Relaxed structures from a DFT study of one Al atom on free-standing monolayer 1H-WS2 with one S vacancy in the upper face

They can include metastable forms and reference structures, such as a clean host or a free molecule. Learned potentials proposed many of the starting structures, and made any amorphous part.

A slab (AlS53W27, net moment 1 μB), relaxed in r2SCAN+rVV10:
81
Lattice="14.2655 8.2362 0 -14.2655 8.2362 0 0 0 17" pbc="T T F"
S -0.001 0 6.709
S -1.592 2.762 6.723
S 1.589 2.763 6.723
S -11.079 8.232 6.724
S 11.077 8.232 6.725
S -1.599 13.713 6.725
S 1.596 13.713 6.723
S -4.759 2.746 6.765
S 4.757 2.747 6.766
S -9.505 5.487 6.763
S -6.339 5.491 6.771
S -3.174 5.494 6.768
S -0.001 5.497 6.764
S 3.172 5.493 6.768
S 6.337 5.49 6.772
S 9.504 5.487 6.765
S -7.923 8.237 6.768
S -4.756 8.236 6.776
S -1.587 8.238 6.771
S 1.585 8.237 6.771
S 4.754 8.235 6.776
S 7.921 8.236 6.769
S -6.342 10.98 6.773
S -3.172 10.978 6.769
S -0.001 10.978 6.766
S 3.17 10.977 6.768
S 6.34 10.979 6.771
W -1.582 0.913 8.256
W 1.58 0.913 8.255
W -0.001 3.644 8.304
W -6.341 3.66 8.333
W -3.166 3.655 8.32
W 3.163 3.655 8.321
W 6.339 3.66 8.335
W -11.11 6.413 8.303
W -7.927 6.407 8.33
W -4.755 6.404 8.337
W -1.587 6.404 8.331
W 1.585 6.404 8.331
W 4.753 6.404 8.338
W 7.925 6.407 8.332
W 11.108 6.414 8.306
W -9.519 9.149 8.322
W 9.517 9.149 8.321
W -6.344 9.151 8.338
W -3.17 9.153 8.338
W -0.001 9.151 8.334
W 3.168 9.153 8.337
W 6.341 9.151 8.337
W -4.755 11.896 8.332
W -1.584 11.904 8.322
W 1.582 11.904 8.321
W 4.753 11.896 8.33
W -0.001 14.646 8.254
S -4.749 2.741 9.888
S -1.561 2.706 9.867
S 1.559 2.706 9.867
S 4.745 2.74 9.889
S -9.527 5.5 9.881
S -6.344 5.49 9.897
S -3.166 5.48 9.893
S -0.001 5.472 9.881
S 3.163 5.48 9.894
S 6.342 5.49 9.899
S 9.525 5.5 9.883
S -11.145 8.233 9.867
S -7.939 8.236 9.894
S -4.756 8.236 9.9
S -1.584 8.234 9.898
S 1.582 8.234 9.898
S 4.754 8.236 9.901
S 7.937 8.237 9.895
S 11.142 8.234 9.868
S -6.341 10.983 9.899
S -3.164 10.991 9.895
S 0 10.99 9.888
S 3.163 10.991 9.894
S 6.339 10.984 9.897
S -1.564 13.768 9.868
S 1.563 13.769 9.867
Al -0.001 -0.001 10.291

A slab (AlS53W27, net moment 1 μB), relaxed in r2SCAN+rVV10:
81
Lattice="14.2655 8.2362 0 -14.2655 8.2362 0 0 0 17" pbc="T T F"
S 0.01 0.016 6.405
S -1.597 2.745 6.497
S -4.756 2.767 6.547
S 1.598 2.794 6.462
S 4.758 2.771 6.523
S -9.517 5.516 6.537
S -3.178 5.502 6.543
S -0.006 5.524 6.519
S 3.175 5.527 6.526
S 6.338 5.52 6.535
S 9.496 5.511 6.519
S -4.764 8.249 6.546
S -11.093 8.264 6.483
S -7.931 8.258 6.538
S -1.593 8.256 6.535
S 1.585 8.266 6.534
S 4.758 8.269 6.546
S 7.93 8.269 6.543
S 11.107 8.278 6.497
S -6.347 10.998 6.534
S -3.181 10.992 6.526
S -0.002 10.998 6.524
S 3.166 11.008 6.538
S -1.601 13.724 6.463
S 1.58 13.743 6.483
S -6.346 5.51 6.551
S 6.339 11.009 6.551
W -1.5 0.886 8.018
W 1.532 0.965 7.981
W -0.051 14.696 7.981
W -6.34 3.682 8.115
W -3.158 3.662 8.099
W 0.006 3.663 8.052
W 3.162 3.683 8.073
W 6.336 3.686 8.095
W -11.134 6.45 8.065
W -7.939 6.432 8.105
W -4.758 6.42 8.112
W -1.587 6.422 8.096
W 1.583 6.428 8.089
W 4.753 6.433 8.101
W 7.928 6.432 8.096
W 11.114 6.431 8.052
W -9.532 9.179 8.081
W -6.35 9.173 8.104
W -3.176 9.171 8.101
W -0.006 9.174 8.095
W 3.165 9.181 8.105
W 6.344 9.178 8.112
W 9.533 9.171 8.099
W -4.757 11.92 8.089
W -1.59 11.924 8.074
W 1.568 11.934 8.081
W 4.744 11.928 8.105
S -1.525 2.69 9.617
S 1.552 2.728 9.614
S 4.738 2.769 9.647
S 0 5.486 9.639
S 9.533 5.525 9.639
S 11.191 8.243 9.618
S -11.197 8.282 9.61
S -0.01 11.017 9.647
S -1.569 13.797 9.614
S 1.513 13.824 9.61
S -4.739 2.757 9.668
S -9.552 5.536 9.651
S -6.351 5.515 9.674
S -3.159 5.495 9.665
S 3.16 5.504 9.652
S 6.342 5.515 9.66
S -7.955 8.266 9.661
S -4.761 8.258 9.669
S -1.587 8.254 9.661
S 1.577 8.256 9.659
S 4.752 8.262 9.669
S 7.945 8.257 9.665
S -6.343 11.01 9.659
S -3.168 11.015 9.652
S 3.148 11.024 9.661
S 6.332 11.01 9.674
Al -14.038 8.129 10.595

A slab (AlS53W27, net moment 1 μB), relaxed in r2SCAN+rVV10:
81
Lattice="14.2655 8.2362 0 -14.2655 8.2362 0 0 0 17" pbc="T T F"
Al 12.669 7.316 5.945
S 0 0.001 7.743
S -1.604 2.779 7.825
S 11.077 8.247 7.839
S -1.585 13.707 7.838
S 1.604 13.695 7.824
S 1.601 2.727 7.874
S 4.756 2.746 7.927
S -4.772 2.759 7.901
S -9.497 5.488 7.897
S -6.343 5.498 7.922
S -3.18 5.501 7.912
S 0.003 5.504 7.898
S 3.173 5.481 7.925
S 6.335 5.487 7.933
S 9.5 5.485 7.9
S -7.932 8.244 7.925
S -4.764 8.239 7.932
S -1.59 8.236 7.919
S 1.59 8.231 7.922
S 4.753 8.228 7.932
S 7.911 8.238 7.913
S -11.104 8.26 7.873
S -6.347 10.98 7.933
S -3.177 10.969 7.912
S 0.003 10.961 7.901
S 3.174 10.969 7.911
S 6.337 10.978 7.919
W -1.524 0.949 9.33
W 0.06 14.68 9.33
W 1.496 0.863 9.396
W -0.008 3.639 9.421
W 11.122 6.422 9.419
W 3.147 14.647 9.421
W 3.156 3.64 9.477
W -6.343 3.664 9.478
W -3.165 3.652 9.451
W 6.336 3.658 9.496
W -7.934 6.409 9.48
W -4.757 6.405 9.488
W -1.586 6.4 9.473
W 1.583 6.397 9.48
W 4.75 6.398 9.497
W 7.933 6.411 9.479
W 0.001 9.148 9.478
W -9.535 9.15 9.477
W -6.349 9.152 9.496
W -3.171 9.154 9.487
W 3.168 9.151 9.488
W 6.341 9.15 9.488
W 9.514 9.163 9.454
W -4.747 11.902 9.478
W -1.574 11.895 9.453
W 1.579 11.907 9.451
W 4.749 11.9 9.473
S 11.205 8.261 10.95
S -1.509 13.81 10.949
S -4.742 2.738 11.026
S -1.541 2.674 10.981
S 1.518 2.655 10.992
S -6.349 5.491 11.046
S -3.161 5.468 11.036
S -0.004 5.453 11.018
S 3.153 5.467 11.05
S 9.557 5.518 11.017
S -11.207 8.223 10.992
S -7.955 8.234 11.05
S -1.582 8.229 11.043
S 1.58 8.23 11.046
S 7.953 8.244 11.039
S -3.15 11.003 11.039
S 0 10.998 11.026
S 3.154 11.002 11.035
S 6.335 10.988 11.043
S 4.72 13.743 11.018
S 1.546 13.802 10.98
S 4.734 2.733 11.05
S 6.35 5.494 11.054
S -4.756 8.236 11.055
S 4.754 8.236 11.055
S -6.333 10.989 11.054

A slab (AlS53W27, net moment 1 μB), relaxed in r2SCAN+rVV10:
81
Lattice="14.2655 8.2362 0 -14.2655 8.2362 0 0 0 17" pbc="T T F"
Al 12.679 9.125 5.989
S 0.057 16.425 7.694
S 1.641 2.749 7.793
S -1.573 2.762 7.79
S 0.027 5.509 7.843
S -11.085 8.247 7.826
S 11.107 8.219 7.806
S -1.586 13.658 7.771
S 1.615 13.685 7.79
S -4.754 2.744 7.861
S -9.494 5.483 7.864
S -6.331 5.483 7.885
S -3.164 5.483 7.87
S 3.204 5.488 7.871
S 6.361 5.481 7.885
S -7.917 8.228 7.881
S -4.75 8.22 7.889
S -1.574 8.223 7.872
S 1.614 8.231 7.872
S 4.782 8.228 7.888
S 7.945 8.229 7.874
S -3.165 10.948 7.865
S 0.019 10.95 7.852
S -9.482 10.974 7.874
S -6.33 10.962 7.884
S 3.195 10.964 7.868
S 6.357 10.972 7.884
S -4.749 13.7 7.855
W -1.444 0.9 9.309
W 1.504 0.935 9.319
W -0.016 14.632 9.271
W -3.148 3.632 9.413
W 0.038 3.643 9.366
W 3.183 3.644 9.419
W -6.322 3.651 9.443
W -7.924 6.399 9.442
W -4.741 6.388 9.447
W -1.565 6.386 9.424
W 1.609 6.395 9.427
W 4.778 6.396 9.448
W 7.959 6.398 9.434
W -9.519 9.145 9.426
W -3.156 9.135 9.442
W 0.018 9.136 9.429
W 3.191 9.146 9.443
W 6.369 9.143 9.448
W 9.553 9.151 9.413
W -7.909 11.886 9.447
W -4.735 11.882 9.432
W -1.565 11.882 9.401
W 1.594 11.893 9.404
W 4.764 11.893 9.436
W -3.113 14.615 9.372
W 3.146 14.648 9.383
W -6.335 9.136 9.452
S -1.493 2.659 10.926
S 1.545 2.68 10.947
S -11.212 8.246 10.928
S 11.253 8.23 10.903
S -1.518 13.773 10.927
S 1.525 13.791 10.918
S -4.711 2.722 10.99
S 0.023 5.449 10.967
S -6.333 5.479 11.009
S -3.138 5.451 10.991
S 3.179 5.466 10.997
S 6.372 5.485 11.007
S -7.945 8.227 11.006
S -4.741 8.22 11.011
S -1.564 8.214 10.995
S 1.601 8.223 10.997
S 4.779 8.23 11.011
S 7.986 8.231 10.996
S -9.513 10.965 10.997
S -6.319 10.974 11.008
S -3.139 10.982 10.991
S 0.016 10.983 10.977
S 3.169 10.994 10.994
S 6.354 10.979 11.006
S -4.691 13.732 10.972
S 4.722 13.741 10.979

A slab (AlS53W27, net moment 1 μB), relaxed in r2SCAN+rVV10:
81
Lattice="14.2655 8.2362 0 -14.2655 8.2362 0 0 0 17" pbc="T T F"
Al -0.002 1.841 5.942
S -0.001 16.469 7.745
S -1.604 2.753 7.84
S 1.602 2.753 7.841
S -11.058 8.234 7.827
S 11.056 8.233 7.828
S -6.339 5.494 7.922
S -3.179 5.501 7.915
S -0.001 5.501 7.902
S 3.177 5.5 7.915
S 6.337 5.493 7.922
S -7.913 8.237 7.914
S -4.749 8.241 7.935
S -1.585 8.241 7.935
S 1.583 8.241 7.935
S 4.747 8.241 7.935
S 7.911 8.237 7.914
S -9.492 10.987 7.904
S -6.334 10.978 7.925
S -3.161 10.982 7.928
S -0.001 10.979 7.93
S 3.159 10.982 7.928
S 6.332 10.978 7.925
S 9.49 10.988 7.904
S -4.766 13.715 7.901
S -1.561 13.721 7.877
S 1.559 13.721 7.876
S 4.764 13.715 7.901
W -12.684 9.078 9.332
W 12.682 9.079 9.332
W -0.001 3.627 9.42
W -11.112 6.421 9.424
W 11.11 6.421 9.424
W 0 14.744 9.4
W -3.178 3.65 9.456
W 3.176 3.649 9.456
W -7.932 6.408 9.476
W -4.754 6.404 9.49
W -1.586 6.394 9.481
W 1.584 6.394 9.481
W 4.752 6.404 9.49
W 7.93 6.408 9.476
W -9.522 9.149 9.454
W 9.52 9.149 9.454
W -6.342 9.151 9.491
W -3.166 9.157 9.499
W -0.001 9.154 9.499
W 3.164 9.157 9.499
W 6.34 9.151 9.491
W -7.923 11.895 9.481
W -4.749 11.901 9.483
W -1.575 11.917 9.48
W 1.573 11.917 9.48
W 4.747 11.901 9.483
W 7.921 11.896 9.481
S -1.552 2.636 10.951
S 1.55 2.636 10.951
S 4.74 2.735 11.029
S -0.001 5.434 11.019
S -9.543 5.512 11.021
S -6.349 5.49 11.046
S -3.163 5.46 11.042
S 3.161 5.46 11.042
S 6.347 5.49 11.046
S 9.541 5.512 11.021
S -11.181 8.232 10.983
S -7.951 8.238 11.038
S 7.949 8.238 11.038
S 11.179 8.232 10.983
S -6.338 10.987 11.049
S 6.336 10.987 11.049
S 9.523 10.972 11.029
S -1.541 13.828 10.995
S 1.54 13.828 10.995
S -4.756 8.235 11.058
S -1.584 8.224 11.056
S 1.582 8.224 11.056
S 4.754 8.235 11.058
S -3.159 11.006 11.053
S -0.001 11.004 11.053
S 3.157 11.006 11.053

A slab (AlS53W27, net moment 1 μB), relaxed in r2SCAN+rVV10:
81
Lattice="14.2655 8.2362 0 -14.2655 8.2362 0 0 0 17" pbc="T T F"
S -1.545 3.03 6.747
S 10.768 8.081 6.765
S 1.721 13.664 6.941
S -4.844 2.814 6.964
S -3.2 5.57 7.038
S 0.019 5.587 7.036
S 7.8 8.222 7.02
S 6.307 10.995 7.049
S -1.599 13.718 7.024
S 1.635 2.736 7.053
S -9.475 5.51 7.074
S 3.167 5.495 7.094
S 6.312 5.475 7.098
S -6.346 5.553 7.074
S 4.713 8.222 7.078
S -11.082 8.254 7.083
S -7.917 8.268 7.114
S -4.753 8.282 7.123
S -1.604 8.275 7.107
S 1.567 8.257 7.094
S -9.496 10.981 7.117
S -6.339 10.984 7.128
S -3.147 11.006 7.129
S -0.027 10.987 7.092
S 3.189 10.952 7.059
S -4.805 13.681 7.069
S -0.083 0.047 7.343
Al 12.096 9.451 7.786
W -3.212 3.673 8.503
W 0.053 3.718 8.528
W 9.392 9.204 8.511
W 0.13 14.494 8.494
W -6.364 3.692 8.596
W -11.085 6.403 8.614
W -1.592 6.414 8.629
W 7.902 6.415 8.631
W 11.038 6.425 8.591
W 6.293 9.16 8.621
W 1.613 11.874 8.606
W 4.752 11.903 8.626
W 3.17 3.664 8.657
W 6.338 3.666 8.683
W -7.917 6.429 8.657
W -4.752 6.431 8.654
W 1.577 6.426 8.65
W 4.738 6.411 8.66
W -12.643 9.165 8.662
W -9.511 9.153 8.677
W -6.339 9.165 8.696
W -3.167 9.18 8.693
W -0.009 9.168 8.667
W 3.161 9.152 8.651
W -4.751 11.913 8.679
W -1.565 11.966 8.662
W 13.269 8.23 9.607
S -1.482 2.458 9.863
S -4.754 2.76 10.102
S 1.533 2.745 10.187
S 4.744 2.751 10.239
S -3.156 5.424 10.164
S -9.511 5.494 10.194
S -6.336 5.49 10.203
S -0.018 5.466 10.175
S 3.152 5.495 10.223
S 6.336 5.514 10.224
S 9.506 5.527 10.199
S -11.139 8.21 10.228
S -7.933 8.238 10.247
S -4.746 8.24 10.25
S -1.583 8.228 10.228
S 1.576 8.246 10.225
S 4.742 8.246 10.215
S 10.931 8.242 10.164
S 7.899 8.275 10.159
S -3.136 11.041 10.244
S 0.018 11.021 10.208
S 3.178 10.987 10.2
S 6.339 10.998 10.18
S 1.617 13.708 10.157
S -1.515 14.001 10.232
S -6.334 11.001 10.253

A slab (AlS53W27, net moment 1 μB), relaxed in r2SCAN+rVV10:
81
Lattice="14.2655 8.2362 0 -14.2655 8.2362 0 0 0 17" pbc="T T F"
S -1.552 3.224 6.669
S 10.693 7.966 6.667
Al 12.255 9.393 6.985
S 1.637 2.738 7.123
S -4.81 2.776 7.054
S -3.202 5.582 7.129
S -14.253 8.228 7.145
S -11.065 8.239 7.14
S 7.829 8.217 7.128
S -1.553 13.685 7.122
S 1.597 13.699 7.139
S -9.515 5.493 7.183
S -6.359 5.519 7.161
S 3.184 5.496 7.189
S 6.321 5.474 7.186
S 0.047 5.561 7.155
S -7.922 8.242 7.198
S 4.729 8.231 7.197
S -4.764 8.259 7.197
S -1.58 8.259 7.186
S 1.593 8.25 7.205
S -9.494 10.976 7.195
S -6.349 10.966 7.205
S -3.169 10.966 7.189
S 0.013 10.969 7.195
S 3.165 10.975 7.198
S 6.306 10.982 7.161
S -4.793 13.65 7.154
W -3.174 3.664 8.572
W 0.003 3.652 8.633
W 9.503 9.152 8.571
W -3.162 14.643 8.631
W -6.343 3.662 8.685
W 3.176 3.655 8.738
W -11.121 6.42 8.72
W -7.932 6.408 8.748
W -4.763 6.414 8.733
W -1.58 6.408 8.714
W 7.925 6.399 8.714
W -12.676 9.142 8.666
W 6.328 9.153 8.732
W -1.578 11.893 8.737
W 4.749 11.9 8.748
W 0.01 14.642 8.665
W 1.6 6.412 8.755
W 4.756 6.403 8.762
W -9.515 9.147 8.754
W -6.346 9.147 8.773
W -3.168 9.151 8.762
W 0.002 9.151 8.765
W 3.17 9.157 8.773
W -7.925 11.894 8.765
W -4.753 11.88 8.755
W 1.586 11.902 8.753
W -1.177 0.679 9.205
S -4.704 2.715 10.163
S 1.535 2.707 10.24
S -1.553 2.755 10.235
S -3.164 5.424 10.232
S 11.102 8.203 10.234
S 7.985 8.263 10.231
S -1.578 13.79 10.239
S 4.744 2.74 10.319
S -0.003 5.441 10.257
S -9.535 5.504 10.299
S -6.335 5.463 10.287
S 3.169 5.473 10.321
S 6.362 5.502 10.314
S 9.551 5.517 10.257
S -11.17 8.238 10.287
S -7.94 8.225 10.328
S -4.751 8.22 10.324
S -1.585 8.21 10.314
S 1.584 8.231 10.333
S 4.77 8.239 10.324
S -6.337 10.984 10.333
S -3.156 10.991 10.32
S -0.002 10.993 10.319
S 3.172 10.999 10.328
S 6.366 10.989 10.287
S 1.545 13.79 10.286

A slab (AlS53W27, net moment 1 μB), relaxed in r2SCAN+rVV10:
81
Lattice="14.2655 8.2362 0 -14.2655 8.2362 0 0 0 17" pbc="T T F"
S 0.055 0.243 6.774
S 1.628 2.925 6.843
S -1.595 2.863 6.875
S -11.044 8.286 6.928
S -3.414 10.85 6.917
S 3.354 10.93 6.937
S -4.719 2.752 6.988
S 4.734 2.795 6.969
S -9.491 5.498 7.016
S -6.345 5.479 6.997
S -3.177 5.534 6.98
S 6.331 5.514 6.985
S 9.443 5.461 7.002
S 0 5.6 6.955
S 3.181 5.592 6.964
S -7.945 8.231 6.993
S -4.827 8.19 6.997
S 7.966 8.248 6.997
S 11.131 8.227 6.957
S -1.594 8.299 7.001
S 1.581 8.331 7.001
S 4.811 8.252 7.001
S -6.444 10.96 6.985
S 6.419 10.98 7.002
S -1.786 13.579 6.974
S 1.661 13.707 7.023
S -0.013 11.143 7.097
W -1.532 1.069 8.402
W 1.658 1.144 8.39
W -3.135 3.698 8.532
W 0.015 3.728 8.466
W 3.157 3.758 8.514
W 11.028 6.389 8.548
W -1.593 6.458 8.54
W 1.592 6.484 8.536
W -9.525 9.196 8.536
W 9.573 9.157 8.546
W -6.288 3.66 8.566
W 6.288 3.685 8.551
W -7.92 6.407 8.569
W -4.777 6.386 8.563
W 4.77 6.435 8.555
W 7.907 6.413 8.56
W -11.057 6.494 8.557
W -6.399 9.139 8.566
W -3.265 9.099 8.567
W -0.013 9.221 8.571
W 3.235 9.16 8.571
W 6.4 9.159 8.571
W -2.024 11.705 8.581
W -4.888 11.835 8.566
W 1.948 11.798 8.591
W 4.849 11.877 8.579
W -0.09 13.237 8.619
Al 0.238 15.646 8.788
S 11.258 8.264 10.043
S -4.683 2.746 10.113
S -1.504 2.771 10.054
S 1.558 2.824 10.054
S 4.7 2.795 10.101
S -9.495 5.519 10.128
S -6.338 5.48 10.138
S -3.151 5.507 10.112
S 0.006 5.531 10.072
S 6.325 5.507 10.127
S 9.448 5.476 10.117
S 3.158 5.553 10.107
S -7.976 8.245 10.126
S -4.829 8.184 10.136
S 4.811 8.233 10.133
S 7.991 8.245 10.125
S -11.159 8.348 10.065
S -1.593 8.267 10.119
S 1.579 8.294 10.118
S -6.459 10.966 10.139
S 6.432 10.978 10.146
S -0.016 11.127 10.082
S -3.427 10.837 10.226
S 3.365 10.911 10.226
S -1.84 13.56 10.198
S 1.711 13.692 10.176

A slab (AlS53W27, net moment 1 μB), relaxed in r2SCAN+rVV10:
81
Lattice="14.2655 8.2362 0 -14.2655 8.2362 0 0 0 17" pbc="T T F"
Al -1.573 0.924 5.99
S -14.205 8.21 7.693
S -1.574 2.748 7.804
S 1.635 2.784 7.77
S -11.061 8.237 7.795
S 11.085 8.222 7.794
S -4.767 13.698 7.842
S -1.577 13.674 7.785
S 1.576 13.712 7.818
S -4.762 2.748 7.862
S -6.336 5.485 7.884
S -3.166 5.481 7.873
S 0.016 5.505 7.851
S 3.193 5.507 7.863
S 6.348 5.492 7.872
S -7.911 8.227 7.869
S -4.748 8.22 7.887
S -1.578 8.226 7.881
S 1.598 8.241 7.881
S 4.764 8.244 7.887
S 7.928 8.238 7.87
S -9.485 10.984 7.853
S -6.333 10.963 7.872
S -3.164 10.955 7.868
S 0.01 10.963 7.868
S 3.174 10.981 7.878
S 6.342 10.981 7.885
S 4.759 13.722 7.864
W 1.563 0.948 9.274
W 12.77 9.053 9.313
W -0.07 14.69 9.307
W -3.158 3.628 9.414
W 0.042 3.632 9.369
W 3.181 3.656 9.402
W -11.125 6.427 9.383
W -7.93 6.403 9.436
W -4.745 6.389 9.447
W -1.572 6.385 9.431
W 1.599 6.401 9.429
W 4.767 6.406 9.441
W 7.944 6.403 9.424
W -6.338 9.139 9.443
W -3.162 9.139 9.446
W 0.007 9.145 9.442
W -9.516 9.151 9.405
W 3.176 9.158 9.449
W 6.354 9.151 9.447
W 9.539 9.151 9.413
W -7.914 11.893 9.43
W -4.745 11.884 9.425
W -1.577 11.894 9.414
W 1.576 11.909 9.42
W 4.752 11.903 9.441
W 7.933 11.89 9.443
W -3.143 14.618 9.365
S -1.506 2.624 10.907
S 1.564 2.675 10.93
S 11.214 8.205 10.922
S -11.198 8.262 10.915
S -1.557 13.792 10.944
S 1.505 13.822 10.922
S -3.145 5.447 10.995
S 0.017 5.441 10.97
S -9.552 5.516 10.978
S -6.342 5.484 11.006
S 3.175 5.469 10.99
S 6.36 5.488 10.995
S -7.949 8.235 10.995
S -4.75 8.222 11.009
S -1.574 8.216 11.003
S 1.591 8.226 11.005
S 4.767 8.237 11.01
S 7.968 8.232 10.991
S -9.516 10.972 10.978
S -6.331 10.978 10.997
S -3.155 10.988 10.995
S 0.003 10.994 10.992
S 3.157 11.006 11.003
S 6.344 10.985 11.008
S 9.544 10.959 10.991
S -4.716 13.731 10.966
